Relaxed structures from a DFT study of the reaction P (adatom) + Ge (top layer) → P (top layer) + Ge (adatom) (incorporation of an adatom) on clean Ge(001)-2×1

They can include metastable forms and reference structures, such as a clean host or a free molecule. Learned potentials proposed many of the starting structures, and made any amorphous part.

A slab (Ge112H32P, net moment 1 μB), relaxed in r2SCAN+rVV10 with the first 64 atoms held:
145
Lattice="16.001 0 0 0 16.001 0 0 0 25" pbc="T T F"
H 2 0.829 6
H 6 0.829 6
H 10.001 0.829 6
H 14.001 0.829 6
H 2 3.171 6
H 6 3.171 6
H 10.001 3.171 6
H 14.001 3.171 6
H 2 4.829 6
H 6 4.829 6
H 10.001 4.829 6
H 14.001 4.829 6
H 2 7.171 6
H 6 7.171 6
H 10.001 7.171 6
H 14.001 7.171 6
H 2 8.83 6
H 6 8.83 6
H 10.001 8.83 6
H 14.001 8.83 6
H 2 11.172 6
H 6 11.172 6
H 10.001 11.172 6
H 14.001 11.172 6
H 2 12.83 6
H 6 12.83 6
H 10.001 12.83 6
H 14.001 12.83 6
H 2 15.172 6
H 6 15.172 6
H 10.001 15.172 6
H 14.001 15.172 6
Ge 2 2 7
Ge 6 2 7
Ge 10.001 2 7
Ge 14.001 2 7
Ge 2 6 7
Ge 6 6 7
Ge 10.001 6 7
Ge 14.001 6 7
Ge 2 10.001 7
Ge 6 10.001 7
Ge 10.001 10.001 7
Ge 14.001 10.001 7
Ge 2 14.001 7
Ge 6 14.001 7
Ge 10.001 14.001 7
Ge 14.001 14.001 7
Ge 0 2 8.414
Ge 4 2 8.414
Ge 8.001 2 8.414
Ge 12.001 2 8.414
Ge 0 6 8.414
Ge 4 6 8.414
Ge 8.001 6 8.414
Ge 12.001 6 8.414
Ge 0 10.001 8.414
Ge 4 10.001 8.414
Ge 8.001 10.001 8.414
Ge 12.001 10.001 8.414
Ge 0 14.001 8.414
Ge 4 14.001 8.414
Ge 8.001 14.001 8.414
Ge 12.001 14.001 8.414
Ge 4.06 -0.001 9.835
Ge 12.056 0 9.823
Ge 15.988 0 9.839
Ge 4.029 4.008 9.838
Ge 7.953 4 9.828
Ge 12.006 3.996 9.822
Ge 15.936 4.007 9.837
Ge 4.056 8.003 9.818
Ge 8.008 7.994 9.81
Ge 12.056 7.999 9.808
Ge 15.96 7.995 9.818
Ge 4.027 11.997 9.829
Ge 7.967 12.007 9.812
Ge 12.003 12.006 9.817
Ge 15.921 12.002 9.822
Ge 7.984 15.998 9.829
Ge 10.026 0 11.149
Ge 2.007 7.996 11.123
Ge 10.043 7.998 11.138
Ge 1.961 12.044 11.128
Ge 1.977 4.009 11.159
Ge 9.978 4.005 11.162
Ge 9.979 11.995 11.16
Ge 2.035 15.997 11.174
Ge 14.02 -0.001 11.332
Ge 5.99 4.001 11.347
Ge 13.957 3.997 11.334
Ge 6.038 7.977 11.286
Ge 14.007 7.993 11.324
Ge 6.01 12.014 11.306
Ge 13.948 12.009 11.325
Ge 6.026 15.986 11.346
Ge 10.001 1.994 12.538
Ge 9.995 6.011 12.525
Ge 1.872 10.015 12.468
Ge 9.982 9.988 12.521
Ge 9.999 14.005 12.536
Ge 1.995 2.014 12.557
Ge 2.016 6.035 12.558
Ge 2.018 13.996 12.577
Ge 6.132 9.984 12.701
Ge 6.023 1.992 12.801
Ge 13.974 1.996 12.798
Ge 6.087 6.019 12.802
Ge 13.929 6 12.796
Ge 13.901 9.997 12.769
Ge 6.005 13.978 12.819
Ge 13.979 14.003 12.796
Ge 3.941 9.953 13.795
Ge 3.934 1.815 14.137
Ge 0.068 2.107 14.132
Ge 8.101 2.153 14.148
Ge 0.045 5.824 14.102
Ge 3.98 6.015 14.121
Ge 8.178 6.046 14.136
Ge 8.162 9.947 14.131
Ge 15.991 10.194 14.101
Ge 8.096 13.837 14.143
Ge 0.068 13.856 14.13
Ge 11.894 14.128 14.147
Ge 11.894 1.868 14.152
Ge 11.853 6.168 14.166
Ge 11.84 9.83 14.159
Ge 3.907 14.024 14.169
Ge 10.983 4.013 14.883
Ge 0.755 8.022 14.863
Ge 10.977 11.984 14.882
Ge 0.984 15.976 14.907
Ge 8.979 15.993 14.938
Ge 3.001 3.917 14.963
Ge 3.075 11.89 15.185
Ge 3.21 8.066 15.295
P 8.559 8.001 15.405
Ge 0.596 3.982 15.746
Ge 8.615 4.087 15.709
Ge 8.601 11.904 15.7
Ge 3.363 15.943 15.74
Ge 11.039 8.003 15.777
Ge 0.549 11.981 15.775
Ge 11.371 15.996 15.758
Ge 4.299 10.031 16.416

A slab (Ge112H32P, net moment 1 μB), relaxed in r2SCAN+rVV10 with the first 64 atoms held:
145
Lattice="16.001 0 0 0 16.001 0 0 0 25" pbc="T T F"
H 2 0.829 6
H 6 0.829 6
H 10.001 0.829 6
H 14.001 0.829 6
H 2 3.171 6
H 6 3.171 6
H 10.001 3.171 6
H 14.001 3.171 6
H 2 4.829 6
H 6 4.829 6
H 10.001 4.829 6
H 14.001 4.829 6
H 2 7.171 6
H 6 7.171 6
H 10.001 7.171 6
H 14.001 7.171 6
H 2 8.83 6
H 6 8.83 6
H 10.001 8.83 6
H 14.001 8.83 6
H 2 11.172 6
H 6 11.172 6
H 10.001 11.172 6
H 14.001 11.172 6
H 2 12.83 6
H 6 12.83 6
H 10.001 12.83 6
H 14.001 12.83 6
H 2 15.172 6
H 6 15.172 6
H 10.001 15.172 6
H 14.001 15.172 6
Ge 2 2 7
Ge 6 2 7
Ge 10.001 2 7
Ge 14.001 2 7
Ge 2 6 7
Ge 6 6 7
Ge 10.001 6 7
Ge 14.001 6 7
Ge 2 10.001 7
Ge 6 10.001 7
Ge 10.001 10.001 7
Ge 14.001 10.001 7
Ge 2 14.001 7
Ge 6 14.001 7
Ge 10.001 14.001 7
Ge 14.001 14.001 7
Ge 0 2 8.414
Ge 4 2 8.414
Ge 8.001 2 8.414
Ge 12.001 2 8.414
Ge 0 6 8.414
Ge 4 6 8.414
Ge 8.001 6 8.414
Ge 12.001 6 8.414
Ge 0 10.001 8.414
Ge 4 10.001 8.414
Ge 8.001 10.001 8.414
Ge 12.001 10.001 8.414
Ge 0 14.001 8.414
Ge 4 14.001 8.414
Ge 8.001 14.001 8.414
Ge 12.001 14.001 8.414
Ge 7.984 0 9.824
Ge 12.055 0.002 9.828
Ge 4.014 4.005 9.825
Ge 7.948 4.004 9.824
Ge 12.027 3.999 9.818
Ge 15.941 4.004 9.823
Ge 4.055 8.001 9.817
Ge 7.983 7.998 9.825
Ge 12.065 7.995 9.821
Ge 15.987 8.001 9.826
Ge 4.021 11.997 9.834
Ge 7.945 12.002 9.834
Ge 12.01 12.004 9.832
Ge 15.933 12 9.826
Ge 4.052 15.996 9.814
Ge 15.988 15.997 9.817
Ge 1.969 4.002 11.146
Ge 9.988 4.01 11.136
Ge 2.032 8.002 11.147
Ge 10.031 8.013 11.138
Ge 1.966 11.995 11.144
Ge 2.027 15.997 11.142
Ge 9.972 12 11.169
Ge 10.021 15.998 11.159
Ge 5.98 4.019 11.324
Ge 13.975 4.009 11.331
Ge 6.016 8.014 11.316
Ge 14.028 8.006 11.327
Ge 5.982 11.981 11.349
Ge 13.964 11.992 11.338
Ge 6.017 15.976 11.309
Ge 14.033 15.983 11.315
Ge 1.995 1.997 12.528
Ge 10.018 2.024 12.518
Ge 1.998 6.001 12.538
Ge 10.046 5.988 12.521
Ge 1.996 9.999 12.543
Ge 9.988 9.991 12.537
Ge 1.998 13.998 12.529
Ge 10.01 14.014 12.567
Ge 5.945 1.989 12.728
Ge 14.027 1.983 12.75
Ge 5.993 6.026 12.788
Ge 13.982 6.016 12.797
Ge 6.026 9.979 12.822
Ge 13.969 9.993 12.802
Ge 5.996 13.991 12.796
Ge 13.994 13.997 12.799
Ge 8.031 2.051 14.027
Ge 8.145 6.187 14.038
Ge 3.902 1.869 14.123
Ge 11.933 1.917 14.055
Ge 0.085 2.124 14.12
Ge 0.076 5.877 14.124
Ge 3.912 6.144 14.141
Ge 11.879 6.225 14.131
Ge 11.874 9.84 14.143
Ge 3.918 9.863 14.133
Ge 8.15 9.952 14.128
Ge 0.068 10.126 14.127
Ge 0.086 13.866 14.125
Ge 3.906 14.125 14.126
Ge 8.076 13.817 14.15
Ge 11.919 14.118 14.173
Ge 3.015 4.008 14.907
Ge 0.976 8.004 14.92
Ge 3.012 11.991 14.913
Ge 10.987 11.978 14.894
Ge 0.985 15.996 14.91
Ge 8.985 15.966 14.913
Ge 11.488 4.036 15.194
Ge 8.576 4.071 15.336
P 8.6 8.014 15.422
Ge 11.369 0.084 15.695
Ge 0.619 3.999 15.731
Ge 8.616 11.896 15.709
Ge 0.62 11.995 15.738
Ge 3.377 15.998 15.74
Ge 3.367 8.008 15.757
Ge 11.097 8.02 15.762
Ge 10.117 3.02 16.894

A slab (Ge112H32P, net moment 1 μB), relaxed in r2SCAN+rVV10 with the first 64 atoms held:
145
Lattice="16.001 0 0 0 16.001 0 0 0 25" pbc="T T F"
H 2 0.829 6
H 6 0.829 6
H 10.001 0.829 6
H 14.001 0.829 6
H 2 3.171 6
H 6 3.171 6
H 10.001 3.171 6
H 14.001 3.171 6
H 2 4.829 6
H 6 4.829 6
H 10.001 4.829 6
H 14.001 4.829 6
H 2 7.171 6
H 6 7.171 6
H 10.001 7.171 6
H 14.001 7.171 6
H 2 8.83 6
H 6 8.83 6
H 10.001 8.83 6
H 14.001 8.83 6
H 2 11.172 6
H 6 11.172 6
H 10.001 11.172 6
H 14.001 11.172 6
H 2 12.83 6
H 6 12.83 6
H 10.001 12.83 6
H 14.001 12.83 6
H 2 15.172 6
H 6 15.172 6
H 10.001 15.172 6
H 14.001 15.172 6
Ge 2 2 7
Ge 6 2 7
Ge 10.001 2 7
Ge 14.001 2 7
Ge 2 6 7
Ge 6 6 7
Ge 10.001 6 7
Ge 14.001 6 7
Ge 2 10.001 7
Ge 6 10.001 7
Ge 10.001 10.001 7
Ge 14.001 10.001 7
Ge 2 14.001 7
Ge 6 14.001 7
Ge 10.001 14.001 7
Ge 14.001 14.001 7
Ge 0 2 8.414
Ge 4 2 8.414
Ge 8.001 2 8.414
Ge 12.001 2 8.414
Ge 0 6 8.414
Ge 4 6 8.414
Ge 8.001 6 8.414
Ge 12.001 6 8.414
Ge 0 10.001 8.414
Ge 4 10.001 8.414
Ge 8.001 10.001 8.414
Ge 12.001 10.001 8.414
Ge 0 14.001 8.414
Ge 4 14.001 8.414
Ge 8.001 14.001 8.414
Ge 12.001 14.001 8.414
Ge 0.005 0.011 9.808
Ge 4.062 0.002 9.82
Ge 7.977 0.006 9.82
Ge 12.05 -0.001 9.821
Ge 4.026 4.003 9.831
Ge 7.949 3.993 9.836
Ge 12.015 3.993 9.829
Ge 15.94 3.999 9.828
Ge 4.057 8 9.819
Ge 7.99 8.003 9.833
Ge 12.05 8.004 9.824
Ge 15.976 8.006 9.838
Ge 4.02 11.995 9.826
Ge 7.936 11.998 9.823
Ge 12.014 12.003 9.817
Ge 15.953 11.991 9.81
Ge 2.034 0 11.146
Ge 1.974 4.004 11.144
Ge 2.03 8.003 11.149
Ge 1.971 11.997 11.142
Ge 9.974 11.967 11.136
Ge 10.014 15.992 11.148
Ge 9.984 3.977 11.172
Ge 10.035 8.021 11.165
Ge 6.023 -0.001 11.327
Ge 14.044 0.03 11.281
Ge 13.966 4.008 11.339
Ge 6.018 7.998 11.322
Ge 14.002 8.026 11.344
Ge 5.972 11.976 11.337
Ge 13.985 11.976 11.294
Ge 5.984 4.016 11.35
Ge 2.006 2.003 12.532
Ge 2 6.001 12.537
Ge 9.974 5.999 12.507
Ge 1.995 10.004 12.543
Ge 1.977 13.998 12.529
Ge 9.893 13.977 12.496
Ge 10.03 1.958 12.581
Ge 9.994 10.014 12.562
Ge 14.055 14.013 12.666
Ge 5.994 2.001 12.79
Ge 14.024 1.996 12.796
Ge 6.022 6.023 12.817
Ge 14.005 6.019 12.793
Ge 6.024 9.972 12.808
Ge 13.961 10.021 12.835
Ge 5.966 13.991 12.769
Ge 11.92 14.048 13.847
Ge 3.911 1.868 14.134
Ge 0.101 2.136 14.132
Ge 8.079 2.145 14.142
Ge 0.089 5.881 14.135
Ge 8.152 6.024 14.119
Ge 3.917 6.136 14.133
Ge 11.884 6.071 14.095
Ge 3.92 9.864 14.13
Ge 8.133 10 14.128
Ge 0.073 10.143 14.134
Ge 8.024 13.768 14.126
Ge 0.056 13.874 14.123
Ge 3.889 14.118 14.114
Ge 11.96 1.889 14.191
Ge 11.847 10.14 14.192
Ge 3.018 4.005 14.916
Ge 0.981 8.016 14.921
Ge 3.003 11.988 14.916
Ge 8.838 15.943 14.915
Ge 0.973 15.996 14.909
Ge 10.957 3.994 14.967
Ge 11.001 8.059 15.323
P 8.608 8.003 15.366
Ge 11.011 12.161 15.414
Ge 11.267 15.871 15.504
Ge 0.625 4.007 15.748
Ge 8.571 4.078 15.719
Ge 3.368 8.003 15.746
Ge 0.599 12.013 15.746
Ge 3.366 15.986 15.736
Ge 8.485 11.913 15.768
Ge 12.617 13.83 16.307

A slab (Ge112H32P, net moment 1 μB), relaxed in r2SCAN+rVV10 with the first 64 atoms held:
145
Lattice="16.001 0 0 0 16.001 0 0 0 25" pbc="T T F"
H 2 0.829 6
H 6 0.829 6
H 10.001 0.829 6
H 14.001 0.829 6
H 2 3.171 6
H 6 3.171 6
H 10.001 3.171 6
H 14.001 3.171 6
H 2 4.829 6
H 6 4.829 6
H 10.001 4.829 6
H 14.001 4.829 6
H 2 7.171 6
H 6 7.171 6
H 10.001 7.171 6
H 14.001 7.171 6
H 2 8.83 6
H 6 8.83 6
H 10.001 8.83 6
H 14.001 8.83 6
H 2 11.172 6
H 6 11.172 6
H 10.001 11.172 6
H 14.001 11.172 6
H 2 12.83 6
H 6 12.83 6
H 10.001 12.83 6
H 14.001 12.83 6
H 2 15.172 6
H 6 15.172 6
H 10.001 15.172 6
H 14.001 15.172 6
Ge 2 2 7
Ge 6 2 7
Ge 10.001 2 7
Ge 14.001 2 7
Ge 2 6 7
Ge 6 6 7
Ge 10.001 6 7
Ge 14.001 6 7
Ge 2 10.001 7
Ge 6 10.001 7
Ge 10.001 10.001 7
Ge 14.001 10.001 7
Ge 2 14.001 7
Ge 6 14.001 7
Ge 10.001 14.001 7
Ge 14.001 14.001 7
Ge 0 2 8.414
Ge 4 2 8.414
Ge 8.001 2 8.414
Ge 12.001 2 8.414
Ge 0 6 8.414
Ge 4 6 8.414
Ge 8.001 6 8.414
Ge 12.001 6 8.414
Ge 0 10.001 8.414
Ge 4 10.001 8.414
Ge 8.001 10.001 8.414
Ge 12.001 10.001 8.414
Ge 0 14.001 8.414
Ge 4 14.001 8.414
Ge 8.001 14.001 8.414
Ge 12.001 14.001 8.414
Ge 4.022 -0.001 9.829
Ge 7.939 0.006 9.826
Ge 12 0.001 9.829
Ge 15.951 0.008 9.811
Ge 4.064 4.003 9.825
Ge 7.987 3.995 9.826
Ge 12.061 3.994 9.826
Ge 15.978 3.999 9.836
Ge 4.015 8.001 9.822
Ge 7.955 8.006 9.829
Ge 12.024 8.002 9.819
Ge 15.94 8.002 9.829
Ge 0.001 11.993 9.815
Ge 4.068 11.998 9.825
Ge 7.969 11.995 9.817
Ge 12.048 12.004 9.816
Ge 1.971 0 11.142
Ge 10.03 3.947 11.149
Ge 2.031 3.999 11.146
Ge 1.972 8 11.146
Ge 2.037 12.002 11.147
Ge 10.011 12.011 11.129
Ge 9.958 0.007 11.168
Ge 9.996 8.023 11.153
Ge 13.984 0.028 11.294
Ge 6.033 3.999 11.336
Ge 5.976 8.018 11.321
Ge 13.965 7.999 11.339
Ge 6.025 12.002 11.345
Ge 14.033 11.983 11.289
Ge 5.977 15.993 11.341
Ge 14.014 3.986 11.353
Ge 2.003 1.999 12.534
Ge 2 6 12.536
Ge 10.018 5.979 12.465
Ge 2.007 10 12.535
Ge 9.994 10.035 12.53
Ge 1.988 14.004 12.538
Ge 9.81 13.992 12.511
Ge 10.032 1.983 12.595
Ge 14.058 14.002 12.685
Ge 6.013 2 12.794
Ge 13.979 1.982 12.831
Ge 5.979 6.025 12.779
Ge 13.996 6 12.806
Ge 6.024 9.989 12.808
Ge 14.012 10.011 12.798
Ge 6.023 13.999 12.815
Ge 11.881 14.027 13.802
Ge 8.124 6.087 14.041
Ge 0.088 1.862 14.127
Ge 3.918 2.126 14.125
Ge 11.873 5.806 14.109
Ge 3.908 5.879 14.141
Ge 0.089 6.125 14.137
Ge 0.097 9.872 14.134
Ge 3.923 10.137 14.132
Ge 8.143 10.081 14.12
Ge 3.914 13.874 14.116
Ge 0.068 14.131 14.135
Ge 8.083 1.821 14.153
Ge 11.897 2.043 14.212
Ge 11.909 10.17 14.155
Ge 8.063 13.946 14.228
Ge 11 7.99 14.844
Ge 0.989 3.99 14.916
Ge 3.012 8.013 14.922
Ge 0.985 12.006 14.916
Ge 3.014 15.998 14.917
Ge 8.997 3.951 14.955
Ge 11.072 15.916 15.242
P 8.717 8.021 15.293
Ge 10.982 12.178 15.311
Ge 0.614 -0.001 15.749
Ge 3.38 3.994 15.742
Ge 3.377 12.014 15.74
Ge 11.38 3.976 15.773
Ge 0.62 7.999 15.751
Ge 8.454 11.973 15.769
Ge 8.537 15.91 15.765
Ge 12.27 14.024 16.403
